Relaxed surfaces of La4CuGaAs2F2 (P63/mmc)

Miller indices refer to the conventional cell with roughly a = 4.3 Å, c = 29.4 Å. A slab's termination, or an adsorbate's site, needn't be the most stable one. Unless it was free, the lattice is the bulk crystal's, which may come from another functional.

A (10-13) slab (12 As, 6 Cu, 12 F, 6 Ga and 24 La atoms), relaxed in r2SCAN:
60
Lattice="4.3177 0 0 2.1588 31.4716 0 0 0 28.7739" pbc="T T F"
La 4.318 21.269 8.143
Cu 2.159 19.09 8.578
Ga 4.318 18.639 9.514
As 2.159 22.725 9.623
F 4.318 25.872 9.778
La 2.159 16.267 9.995
F 2.159 9.856 10.266
As 4.318 14.113 10.369
La 4.318 27.946 10.655
La 4.318 8.557 11.027
La 2.159 12.202 11.102
As 2.159 6.544 11.316
La 4.318 23.939 11.293
La 2.159 20.184 11.46
F 4.318 10.833 11.824
Cu 4.318 17.799 11.817
La 4.318 4.376 11.897
As 2.159 29.235 12.036
Ga 2.159 2.188 12.449
F 4.318 26.312 12.432
F 2.159 24.551 12.95
Ga 2.159 17.457 13.025
As 4.318 21.565 13.199
Cu 4.318 1.596 13.431
La 4.318 15.079 13.391
F 4.318 8.64 13.478
La 4.318 30.742 13.81
La 2.159 26.839 13.945
As 2.159 12.904 13.951
La 2.159 7.183 14.27
La 4.318 10.961 14.504
As 4.318 5.24 14.823
La 2.159 22.777 14.829
La 4.318 18.874 14.964
F 2.159 9.504 15.296
Cu 2.159 16.548 15.343
La 2.159 3.064 15.383
As 4.318 28.051 15.575
Ga 4.318 0.686 15.749
F 2.159 25.064 15.824
Ga 4.318 15.956 16.325
F 4.318 23.303 16.342
As 2.159 20.38 16.738
F 2.159 7.31 16.95
La 2.159 13.768 16.877
Cu 2.159 0.345 16.957
La 2.159 29.431 17.313
As 4.318 11.6 17.458
La 4.318 25.676 17.481
La 4.318 5.942 17.671
La 2.159 9.587 17.747
La 4.318 21.669 18.119
As 2.159 4.031 18.405
F 4.318 8.287 18.508
La 4.318 1.877 18.779
F 4.318 23.743 18.996
As 2.159 26.89 19.151
Ga 4.318 30.976 19.26
Cu 2.159 30.526 20.196
La 4.318 28.346 20.631

A (10-10) slab (12 As, 6 Cu, 12 F, 6 Ga and 24 La atoms), relaxed in r2SCAN:
60
Lattice="4.3177 0 0 0 29.4045 0 0 0 31.8433" pbc="T T F"
Ga 2.159 22.053 8.211
La 0 19.882 9.262
La 0 24.225 9.262
As 2.159 18.005 10.372
As 2.159 26.102 10.372
Cu 2.159 22.053 10.542
La 0 16.482 11.74
Ga 0 22.053 11.659
La 0 27.625 11.74
F 0 0.708 11.779
F 0 13.994 11.779
La 2.159 19.952 12.849
La 2.159 24.155 12.849
La 2.159 1.651 12.949
La 2.159 13.051 12.949
F 2.159 15.462 12.905
F 2.159 28.645 12.905
As 0 3.423 13.943
As 0 11.279 13.943
Cu 0 22.053 14.147
Cu 0 7.351 14.195
As 0 18.166 14.169
As 0 25.941 14.169
F 2.159 0.728 15.224
La 2.159 5.254 15.204
La 2.159 9.448 15.204
F 2.159 13.975 15.224
Ga 2.159 22.053 15.274
La 2.159 16.503 15.36
La 2.159 27.604 15.36
La 0 1.801 16.483
La 0 12.901 16.483
Ga 0 7.351 16.57
F 0 15.43 16.619
La 0 19.956 16.639
La 0 24.15 16.639
F 0 28.677 16.619
Cu 2.159 22.053 17.648
As 2.159 3.464 17.674
Cu 2.159 7.351 17.697
As 2.159 11.238 17.674
As 2.159 18.125 17.9
As 2.159 25.982 17.9
F 0 0.76 18.939
F 0 13.942 18.939
La 0 16.354 18.895
La 0 27.753 18.895
La 0 5.25 18.994
La 0 9.452 18.994
La 2.159 1.78 20.103
La 2.159 12.922 20.103
F 2.159 15.411 20.064
F 2.159 28.696 20.064
Ga 2.159 7.351 20.184
Cu 0 7.351 21.301
As 0 3.303 21.471
As 0 11.4 21.471
La 2.159 5.18 22.581
La 2.159 9.522 22.581
Ga 0 7.351 23.632

A (10-12) slab (12 As, 6 Cu, 12 F, 6 Ga and 24 La atoms), relaxed in r2SCAN with the first 36 atoms held:
60
Lattice="4.3177 0 0 0 30.3406 0 0 0 31.5674" pbc="T T F"
La 0 10.08 12.329
F 2.159 26.27 12.588
F 0 12.482 12.94
As 2.159 8.185 13.133
As 0 23.355 13.133
La 2.159 28.672 13.199
Ga 2.159 19.222 13.368
La 0 5.987 13.86
La 0 16.981 14.084
Ga 2.159 3.745 14.576
La 2.159 24.636 14.745
As 2.159 14.782 14.811
As 0 29.953 14.811
F 0 10.485 15.004
La 0 20.85 15.068
F 2.159 27.038 15.355
La 0 12.887 15.615
Cu 0 3.438 15.784
Cu 2.159 18.608 15.784
La 2.159 9.158 15.953
F 0 25.348 16.212
La 2.159 1.196 16.5
F 2.159 11.56 16.563
As 0 7.263 16.757
As 2.159 22.434 16.757
La 0 27.75 16.823
Ga 0 18.301 16.992
La 2.159 5.065 17.484
La 2.159 16.059 17.708
Ga 0 2.823 18.2
As 0 13.861 18.435
La 0 23.714 18.368
As 2.159 29.031 18.435
F 2.159 9.564 18.628
F 0 26.116 18.979
La 2.159 11.966 19.239
La 0 22.693 8.2
Cu 2.159 20.473 8.767
As 2.159 24.345 9.512
Ga 0 20.113 9.741
La 2.159 17.748 10.528
As 0 15.64 11.166
La 0 25.541 11.199
F 2.159 11.296 11.483
La 2.159 21.818 11.507
F 0 27.991 11.882
La 2.159 13.797 12.074
Cu 0 19.462 12.122
Cu 2.159 2.584 19.445
La 0 8.249 19.493
F 2.159 24.396 19.685
La 0 0.228 20.061
F 0 10.75 20.084
As 2.159 6.406 20.401
La 2.159 26.845 20.368
La 0 4.298 21.039
Ga 2.159 1.933 21.826
As 0 28.042 22.056
Cu 0 1.573 22.8
La 2.159 29.694 23.367

A (10-15) slab (16 As, 8 Cu, 16 F, 8 Ga and 32 La atoms), relaxed in r2SCAN:
80
Lattice="4.3177 0 0 2.1588 34.845 0 0 0 28.7587" pbc="T T F"
As 4.318 21.526 7.948
F 2.159 24.891 8.528
F 2.159 6.937 8.977
La 4.318 18.929 8.992
Cu 2.159 16.426 9.08
As 2.159 3.474 9.361
La 4.318 5.498 9.433
La 2.159 22.601 9.449
La 4.318 1.19 9.465
Ga 4.318 33.79 9.487
Ga 4.318 15.808 9.822
La 2.159 26.741 9.767
As 4.318 11.14 9.874
La 2.159 13.366 9.866
La 2.159 9.123 10.184
Cu 2.159 32.983 10.373
La 4.318 30.764 10.507
F 4.318 7.59 10.667
As 2.159 19.838 10.959
F 2.159 24.756 11.222
F 4.318 22.824 11.501
As 4.318 27.702 11.502
F 4.318 5.1 11.825
Cu 4.318 14.514 11.919
La 2.159 16.963 12.073
La 2.159 3.512 12.394
As 4.318 1.474 12.5
Ga 2.159 31.618 12.514
La 4.318 34.053 12.571
La 4.318 20.686 12.84
La 4.318 24.887 12.75
La 4.318 11.525 13.038
Ga 2.159 13.909 13.021
As 2.159 9.237 13.109
La 4.318 7.175 13.299
La 2.159 28.607 13.63
Cu 4.318 31.018 13.61
F 2.159 5.647 13.674
As 4.318 17.936 14.091
F 4.318 22.724 14.312
F 2.159 20.884 14.446
As 2.159 25.672 14.667
F 2.159 3.116 15.084
Cu 2.159 12.591 15.148
La 4.318 15.001 15.128
La 4.318 1.588 15.459
As 4.318 34.371 15.65
Ga 4.318 29.699 15.737
La 2.159 32.083 15.72
La 2.159 22.923 15.919
La 2.159 18.721 16.009
La 2.159 9.555 16.188
Ga 4.318 11.99 16.244
As 4.318 7.289 16.259
La 2.159 5.251 16.364
La 4.318 26.645 16.685
Cu 2.159 29.094 16.84
F 4.318 3.664 16.934
As 2.159 15.907 17.257
F 2.159 20.784 17.257
F 4.318 18.852 17.537
As 4.318 23.77 17.8
F 4.318 1.174 18.092
La 2.159 12.844 18.251
Cu 4.318 10.625 18.386
La 4.318 34.485 18.574
Ga 2.159 27.8 18.936
La 4.318 30.242 18.892
As 2.159 32.468 18.885
La 4.318 16.867 18.991
La 4.318 3.265 19.326
La 4.318 7.573 19.293
Ga 2.159 9.818 19.272
La 4.318 21.007 19.31
As 2.159 5.29 19.398
Cu 4.318 27.182 19.679
F 2.159 1.826 19.782
La 2.159 24.679 19.766
F 4.318 18.718 20.231
As 2.159 22.082 20.811

A (10-16) slab (16 As, 8 Cu, 16 F, 8 Ga and 32 La atoms), relaxed in r2SCAN:
80
Lattice="4.3177 0 0 0 36.9861 0 0 0 27.6909" pbc="T T F"
La 2.159 20.854 8.132
Ga 0 32.256 8.524
F 0 3.34 8.674
La 2.159 34.549 8.697
As 0 36.834 8.76
As 2.159 18.189 8.922
La 2.159 1.874 9.005
F 0 21.15 9.153
La 0 29.094 9.276
Cu 2.159 31.408 9.306
F 2.159 22.73 9.563
Cu 0 12.922 9.659
La 2.159 15.285 9.802
As 2.159 7.485 9.91
La 0 5.446 10.048
La 0 9.715 10.123
As 0 26.22 10.101
Ga 2.159 12.206 10.332
F 2.159 3.857 10.401
La 0 23.415 10.792
La 0 18.835 10.881
Ga 2.159 29.987 11.346
F 2.159 1.276 11.355
La 0 32.349 11.627
As 2.159 34.605 11.74
As 0 16.03 11.842
La 0 36.638 11.791
La 2.159 26.835 12.077
F 0 20.9 12.226
Cu 2.159 10.65 12.26
Cu 0 29.241 12.385
F 2.159 18.966 12.467
La 0 13.052 12.687
As 2.159 23.839 12.889
La 2.159 3.223 12.987
As 0 5.281 12.969
La 2.159 7.571 13.125
F 0 1.662 13.248
Ga 0 9.896 13.263
La 2.159 21.027 13.841
La 2.159 16.655 13.85
Ga 0 27.786 14.427
F 0 36.02 14.443
La 2.159 30.111 14.566
As 0 32.4 14.722
La 2.159 34.459 14.704
As 2.159 13.843 14.802
La 0 24.63 15.004
F 2.159 18.716 15.224
Cu 0 8.441 15.306
Cu 2.159 27.031 15.431
F 0 16.782 15.465
La 2.159 10.846 15.614
As 0 21.651 15.848
La 0 1.043 15.9
As 2.159 3.077 15.95
La 0 5.333 16.064
Ga 2.159 7.695 16.345
F 2.159 36.405 16.336
La 0 18.846 16.81
La 0 14.267 16.899
F 2.159 33.824 17.289
Ga 2.159 25.476 17.359
As 0 11.461 17.59
La 0 27.966 17.568
La 0 32.236 17.643
As 2.159 30.196 17.781
La 2.159 22.396 17.889
Cu 0 24.759 18.032
F 2.159 14.951 18.128
Cu 2.159 6.274 18.385
La 0 8.588 18.415
F 0 16.531 18.538
La 2.159 35.807 18.686
As 2.159 19.492 18.769
As 0 0.848 18.931
La 2.159 3.132 18.994
F 0 34.342 19.017
Ga 0 5.426 19.167
La 2.159 16.827 19.559

A (10-17) slab (16 As, 8 Cu, 16 F, 8 Ga and 32 La atoms), relaxed in r2SCAN:
80
Lattice="4.3177 0 0 2.1588 39.3666 0 0 0 27.2774" pbc="T T F"
Ga 4.318 3.736 8.04
La 2.159 6.023 8.349
La 4.318 0.52 8.604
As 4.318 8.311 8.551
F 2.159 31.994 8.631
F 4.318 11.813 8.673
Cu 2.159 2.835 8.771
La 2.159 10.326 8.915
As 2.159 36.93 9.218
La 2.159 29.799 9.484
La 2.159 34.135 9.834
As 2.159 26.941 9.949
As 2.159 15.918 10.141
La 4.318 13.859 10.151
Cu 4.318 21.417 10.18
F 2.159 12.242 10.411
La 4.318 18.149 10.491
La 2.159 23.832 10.468
F 4.318 29.775 10.649
Ga 2.159 1.273 10.715
Ga 2.159 20.675 10.818
La 4.318 3.631 11.133
F 2.159 9.59 11.217
La 4.318 37.459 11.257
As 2.159 5.885 11.384
F 2.159 31.21 11.374
La 4.318 7.92 11.562
Cu 4.318 0.463 11.715
As 4.318 34.38 11.837
La 4.318 27.266 11.921
As 4.318 24.361 12.515
Cu 2.159 18.969 12.664
La 4.318 31.539 12.735
La 2.159 11.446 12.95
F 4.318 9.859 13.117
As 4.318 13.514 13.054
La 4.318 21.338 13.191
La 2.159 15.805 13.341
Ga 4.318 18.144 13.626
F 4.318 29.149 13.557
F 2.159 27.209 13.72
Ga 2.159 38.213 13.651
La 2.159 1.186 13.936
La 2.159 35.02 14.087
As 4.318 3.477 14.223
F 4.318 7.132 14.161
La 2.159 5.545 14.328
La 2.159 24.818 14.543
Cu 4.318 37.388 14.613
As 2.159 31.997 14.762
As 2.159 21.978 15.44
La 2.159 29.092 15.356
Cu 4.318 16.528 15.562
La 4.318 9.071 15.715
As 2.159 11.106 15.893
F 4.318 25.147 15.903
La 2.159 18.899 16.02
F 2.159 7.401 16.06
La 4.318 13.361 16.144
Ga 4.318 35.682 16.46
Ga 2.159 15.718 16.563
F 2.159 26.583 16.628
La 4.318 32.525 16.809
La 2.159 38.208 16.787
F 2.159 4.749 16.867
As 2.159 1.073 17.136
La 4.318 3.132 17.126
Cu 2.159 34.941 17.098
As 4.318 29.417 17.328
La 4.318 22.223 17.443
La 4.318 26.559 17.793
As 4.318 19.428 18.06
La 2.159 6.665 18.363
Cu 2.159 14.156 18.507
F 4.318 5.178 18.604
F 4.318 24.364 18.646
As 4.318 8.681 18.726
La 4.318 16.471 18.674
La 2.159 10.968 18.929
Ga 4.318 13.255 19.237

A (10-18) slab (16 As, 8 Cu, 16 F, 8 Ga and 32 La atoms), relaxed in r2SCAN with the first 35 atoms held:
80
Lattice="4.3177 0 0 0 41.9459 0 0 0 25.7598" pbc="T T F"
Ga 2.159 26.655 10.95
La 2.159 23.478 11.274
La 0 39.268 11.335
La 2.159 13.153 11.438
La 0 28.943 11.499
F 2.159 37.641 11.458
As 2.159 20.332 11.63
As 2.159 41.305 11.63
Cu 0 4.793 11.824
Cu 0 25.766 11.824
As 2.159 10.227 12.017
As 2.159 31.2 12.017
La 0 1.616 12.148
La 2.159 17.406 12.209
F 2.159 34.864 12.189
La 0 33.237 12.312
La 2.159 7.081 12.373
Ga 2.159 3.904 12.697
F 0 13.002 13.062
F 2.159 14.891 13.206
Ga 0 23.988 13.571
La 0 20.811 13.895
La 2.159 36.601 13.956
La 0 10.487 14.06
La 2.159 26.276 14.121
F 0 34.975 14.08
As 0 17.666 14.251
As 0 38.639 14.251
Cu 2.159 2.127 14.445
Cu 2.159 23.099 14.445
As 0 7.56 14.639
As 0 28.533 14.639
La 0 14.739 14.83
F 0 32.197 14.81
La 2.159 40.896 14.769
F 2.159 20.101 8.266
F 0 17.905 8.526
Ga 0 29.368 8.451
La 0 26.141 8.719
F 0 40.41 8.941
La 2.159 41.87 8.851
As 0 1.994 8.987
La 0 15.68 8.986
La 2.159 31.587 8.986
Cu 2.159 28.397 9.12
La 0 20.345 9.247
As 0 23.3 9.222
Cu 2.159 7.383 9.404
As 0 12.838 9.433
As 0 33.837 9.358
La 2.159 4.143 9.53
F 0 37.283 9.756
La 0 9.759 9.905
La 2.159 35.816 9.889
Ga 0 6.603 10.008
F 2.159 15.731 9.984
F 0 16.585 11.149
La 2.159 30.6 15.018
La 0 4.498 15.104
Ga 0 1.259 15.363
F 2.159 10.763 15.404
F 0 12.371 15.898
Ga 2.159 21.265 16.271
La 2.159 18.112 16.381
La 0 34.058 16.382
F 2.159 32.581 16.549
La 2.159 7.704 16.681
La 0 23.747 16.736
As 2.159 15.039 16.848
Cu 0 20.503 16.897
As 2.159 36.035 16.918
As 2.159 4.893 17.162
La 2.159 12.211 17.215
Cu 0 41.497 17.181
As 2.159 25.892 17.294
F 2.159 29.455 17.331
La 0 38.288 17.283
La 0 27.953 17.416
La 2.159 1.869 17.52
Ga 2.159 40.553 17.831

A (10-16) slab (16 As, 8 Cu, 16 F, 8 Ga and 32 La atoms), relaxed in r2SCAN with the first 34 atoms held:
80
Lattice="4.3177 0 0 0 36.9861 0 0 0 27.3711" pbc="T T F"
La 2.159 6.675 11.428
As 0 8.983 11.621
La 2.159 11.041 11.624
As 2.159 27.476 11.621
La 0 1.233 11.979
F 2.159 32.261 12.136
Cu 2.159 3.576 12.199
Cu 0 22.069 12.199
F 0 30.371 12.262
La 2.159 24.412 12.419
La 0 14.604 12.775
As 2.159 16.663 12.777
As 0 35.156 12.777
La 0 18.97 12.97
F 2.159 13.012 13.127
Ga 2.159 21.313 13.19
La 0 28.022 13.606
La 0 32.341 13.765
Ga 2.159 2.064 14.181
F 2.159 10.366 14.244
La 0 4.407 14.401
As 2.159 6.714 14.594
La 0 8.773 14.597
As 0 25.207 14.594
La 2.159 35.951 14.952
F 0 29.992 15.109
Cu 0 1.308 15.172
Cu 2.159 19.801 15.172
F 2.159 28.103 15.235
La 0 22.144 15.392
La 2.159 12.336 15.747
As 0 14.394 15.75
As 2.159 32.888 15.75
La 2.159 16.702 15.943
La 0 36.662 8.073
Ga 2.159 6.736 8.348
La 0 8.958 8.545
F 2.159 14.738 8.474
As 2.159 11.247 8.604
As 0 29.343 8.725
La 0 13.26 8.816
La 2.159 3.638 9.065
Cu 0 5.847 9.154
F 0 34.715 9.241
Cu 2.159 24.131 9.413
F 2.159 32.604 9.498
La 0 26.725 9.593
As 2.159 0.538 9.801
As 0 18.857 9.765
La 2.159 16.82 9.868
La 2.159 21.059 9.995
Ga 0 23.49 10.129
F 0 15.238 10.216
La 2.159 30.347 10.35
La 2.159 34.469 10.765
Ga 0 4.3 11.159
F 0 12.653 11.182
F 0 10.724 16.189
Ga 0 19.077 16.212
La 2.159 25.894 16.606
La 2.159 30.016 17.021
F 0 8.139 17.155
Ga 0 36.873 17.242
La 2.159 2.318 17.376
La 2.159 6.557 17.503
As 0 4.52 17.606
As 2.159 22.839 17.57
La 0 33.638 17.778
F 2.159 27.759 17.873
Cu 2.159 36.232 17.958
F 0 25.648 18.13
Cu 0 17.53 18.217
La 2.159 19.739 18.306
La 0 10.117 18.555
As 0 31.02 18.646
As 2.159 12.13 18.767
La 0 14.419 18.826
F 2.159 8.64 18.897
Ga 2.159 16.641 19.023
La 0 23.701 19.298

A (10-19) slab (20 As, 10 Cu, 20 F, 10 Ga and 40 La atoms), relaxed in r2SCAN with the first 38 atoms held:
100
Lattice="4.3177 0 0 2.1588 44.6895 0 0 0 28.3516" pbc="T T F"
F 4.318 32.957 11.842
La 4.318 6.635 12.026
F 2.159 8.266 11.999
Cu 4.318 20.142 12.331
La 2.159 28.51 12.436
La 4.318 16.952 12.468
Ga 2.159 42.018 12.741
As 2.159 25.555 12.843
La 2.159 38.827 12.878
La 2.159 22.394 13.014
As 2.159 35.666 13.048
Ga 2.159 19.204 13.151
La 4.318 44.269 13.424
La 2.159 32.711 13.455
Cu 4.318 41.079 13.561
F 4.318 8.266 13.893
La 2.159 9.897 13.865
F 4.318 28.264 14.049
As 4.318 1.803 14.073
As 4.318 11.913 14.279
F 2.159 30.141 14.303
La 2.159 3.819 14.487
F 4.318 5.45 14.459
Cu 2.159 17.326 14.791
La 2.159 14.136 14.928
La 4.318 25.695 14.897
Ga 4.318 39.202 15.201
As 4.318 22.74 15.303
La 4.318 36.011 15.338
La 4.318 19.578 15.474
As 4.318 32.85 15.509
Ga 4.318 16.388 15.611
La 4.318 29.895 15.915
La 2.159 41.454 15.884
Cu 2.159 38.263 16.021
La 4.318 7.081 16.325
F 2.159 5.45 16.353
F 2.159 25.448 16.509
Ga 4.318 2.892 7.959
La 2.159 44.323 8.058
As 2.159 41.243 8.252
Cu 2.159 1.921 8.533
La 2.159 5.125 8.609
La 2.159 38.406 8.701
As 4.318 7.361 9.093
F 4.318 13.951 9.114
La 2.159 15.461 9.128
F 4.318 33.447 9.293
As 4.318 17.505 9.356
F 2.159 35.906 9.494
La 2.159 9.295 9.747
F 4.318 10.781 9.688
La 2.159 19.64 10.008
Cu 2.159 22.887 10.076
Ga 2.159 0.133 10.234
La 4.318 31.255 10.151
La 4.318 41.587 10.311
As 4.318 28.368 10.384
Ga 4.318 22.062 10.615
As 4.318 38.461 10.62
La 4.318 25.276 10.702
La 4.318 35.41 10.823
La 4.318 2.417 11.037
Cu 2.159 43.907 11.112
F 2.159 31.328 11.186
La 4.318 12.664 11.332
F 2.159 11.05 11.441
As 2.159 4.615 11.605
As 2.159 14.688 11.88
As 4.318 43.717 16.472
As 2.159 9.101 16.746
F 2.159 2.666 16.911
La 4.318 1.052 17.019
Cu 4.318 14.499 17.239
F 4.318 27.077 17.166
La 4.318 11.299 17.315
La 2.159 22.996 17.528
La 2.159 33.129 17.65
As 2.159 19.944 17.731
Ga 2.159 36.343 17.736
La 2.159 16.818 18.041
As 2.159 30.037 17.968
Ga 2.159 13.583 18.118
La 2.159 27.15 18.2
Cu 4.318 35.519 18.276
La 4.318 38.766 18.343
La 2.159 4.421 18.605
F 4.318 2.935 18.664
F 4.318 22.5 18.857
As 2.159 40.9 18.996
F 2.159 24.958 19.059
La 4.318 42.944 19.223
F 2.159 44.454 19.237
As 4.318 6.355 19.259
La 2.159 8.591 19.743
La 4.318 19.999 19.651
Cu 2.159 11.795 19.818
As 4.318 17.162 20.099
La 4.318 14.082 20.293
Ga 4.318 10.824 20.392

A (10-17) slab (16 As, 8 Cu, 16 F, 8 Ga and 32 La atoms), relaxed in r2SCAN with the first 36 atoms held:
80
Lattice="4.3177 0 0 2.1588 39.3666 0 0 0 26.3263" pbc="T T F"
La 2.159 16.444 11.078
Cu 2.159 23.931 11.068
As 4.318 18.496 11.237
F 4.318 14.829 11.31
Ga 4.318 3.833 11.534
La 4.318 26.251 11.465
La 2.159 20.783 11.603
F 2.159 32.204 11.758
F 4.318 34.098 11.775
La 2.159 6.153 11.93
Ga 4.318 23.102 11.999
La 4.318 0.685 12.069
F 4.318 12.106 12.223
As 4.318 8.439 12.297
Cu 2.159 3.005 12.465
La 2.159 10.492 12.455
As 2.159 36.937 12.633
La 2.159 29.761 12.92
La 2.159 34.055 13.406
As 2.159 26.88 13.693
La 4.318 13.958 13.871
Cu 4.318 21.445 13.861
As 2.159 16.01 14.03
F 2.159 12.343 14.103
Ga 2.159 1.347 14.327
La 2.159 23.765 14.258
La 4.318 18.297 14.396
F 4.318 29.718 14.551
F 2.159 31.612 14.568
La 4.318 3.667 14.723
Ga 2.159 20.616 14.792
La 4.318 37.566 14.862
F 2.159 9.62 15.016
As 2.159 5.953 15.09
La 4.318 8.006 15.248
Cu 4.318 0.519 15.258
La 2.159 38.79 8.059
As 2.159 31.416 8.171
La 4.318 18.83 8.423
As 2.159 20.894 8.417
Cu 4.318 26.168 8.436
F 2.159 17.382 8.62
La 4.318 23.061 8.791
La 2.159 28.727 8.802
Ga 2.159 6.446 8.859
Ga 2.159 25.479 9.11
F 2.159 36.756 9.074
La 4.318 8.646 9.23
F 4.318 34.61 9.184
La 2.159 3.31 9.37
As 2.159 10.913 9.475
Cu 4.318 5.495 9.606
F 2.159 14.369 9.635
As 2.159 0.159 9.846
La 4.318 12.912 9.862
La 4.318 32.291 9.861
La 4.318 36.392 10.572
As 4.318 29.266 10.892
As 4.318 34.55 15.434
La 4.318 27.425 15.754
La 2.159 11.538 16.464
As 4.318 24.291 16.48
La 4.318 31.525 16.466
F 4.318 10.081 16.691
Cu 2.159 18.955 16.72
As 4.318 13.537 16.851
La 4.318 21.139 16.956
La 2.159 15.803 17.096
F 4.318 29.207 17.142
Ga 2.159 38.337 17.217
F 2.159 27.06 17.252
La 2.159 1.388 17.535
Ga 4.318 18.004 17.467
La 2.159 35.09 17.525
F 4.318 7.067 17.707
As 4.318 3.556 17.91
La 2.159 5.62 17.903
Cu 4.318 37.648 17.891
As 2.159 32.401 18.155
La 2.159 25.026 18.267

A (10-18) slab (16 As, 8 Cu, 16 F, 8 Ga and 32 La atoms), relaxed in r2SCAN with the first 36 atoms held:
80
Lattice="4.3177 0 0 0 41.9459 0 0 0 25.9815" pbc="T T F"
La 2.159 2.865 11.13
La 0 18.655 11.192
F 2.159 17.028 11.315
La 2.159 34.486 11.295
La 0 8.33 11.356
As 2.159 20.692 11.486
As 2.159 41.665 11.486
Cu 0 5.153 11.68
Cu 0 26.126 11.68
As 2.159 10.587 11.874
As 2.159 31.56 11.874
F 2.159 14.251 12.045
La 0 22.949 12.004
La 2.159 38.739 12.065
La 0 12.624 12.169
La 2.159 28.414 12.23
Ga 2.159 25.237 12.554
F 0 34.335 12.919
F 2.159 36.224 13.062
Ga 0 3.375 13.428
La 0 0.199 13.752
La 2.159 15.988 13.813
F 0 14.362 13.936
La 0 31.82 13.916
La 2.159 5.664 13.977
As 0 18.026 14.107
As 0 38.999 14.107
Cu 2.159 2.487 14.301
Cu 2.159 23.46 14.301
As 0 7.92 14.495
As 0 28.893 14.495
La 2.159 20.283 14.625
F 0 11.584 14.667
La 0 36.072 14.687
La 2.159 9.958 14.79
La 0 25.748 14.851
Ga 0 8.714 8.29
F 2.159 40.945 8.312
La 0 5.445 8.592
La 2.159 21.249 8.706
La 2.159 10.962 8.842
F 0 19.778 8.804
As 0 23.314 8.833
Cu 2.159 7.766 8.947
La 0 36.893 9.002
As 0 2.564 9.072
As 0 13.212 9.212
Cu 2.159 28.69 9.249
As 0 34.079 9.241
La 0 41.535 9.279
La 2.159 25.46 9.381
F 0 16.657 9.618
La 2.159 15.197 9.745
Ga 0 27.917 9.84
La 0 31.119 9.754
F 2.159 37.162 9.907
F 0 38.982 10.199
Ga 2.159 6.078 10.781
Ga 0 22.535 15.201
F 2.159 31.576 15.782
Ga 2.159 0.696 16.141
F 0 33.397 16.075
La 0 13.416 16.237
La 2.159 39.44 16.228
F 2.159 11.956 16.363
La 0 3.153 16.6
La 2.159 29.024 16.703
As 2.159 36.48 16.74
Cu 0 41.869 16.732
As 2.159 15.401 16.77
As 2.159 26.049 16.909
Cu 0 20.847 17.035
La 2.159 33.666 16.98
As 2.159 5.299 17.148
La 0 17.651 17.14
F 2.159 8.834 17.177
La 0 7.364 17.275
La 2.159 23.168 17.39
Ga 2.159 19.899 17.692
F 0 29.614 17.67
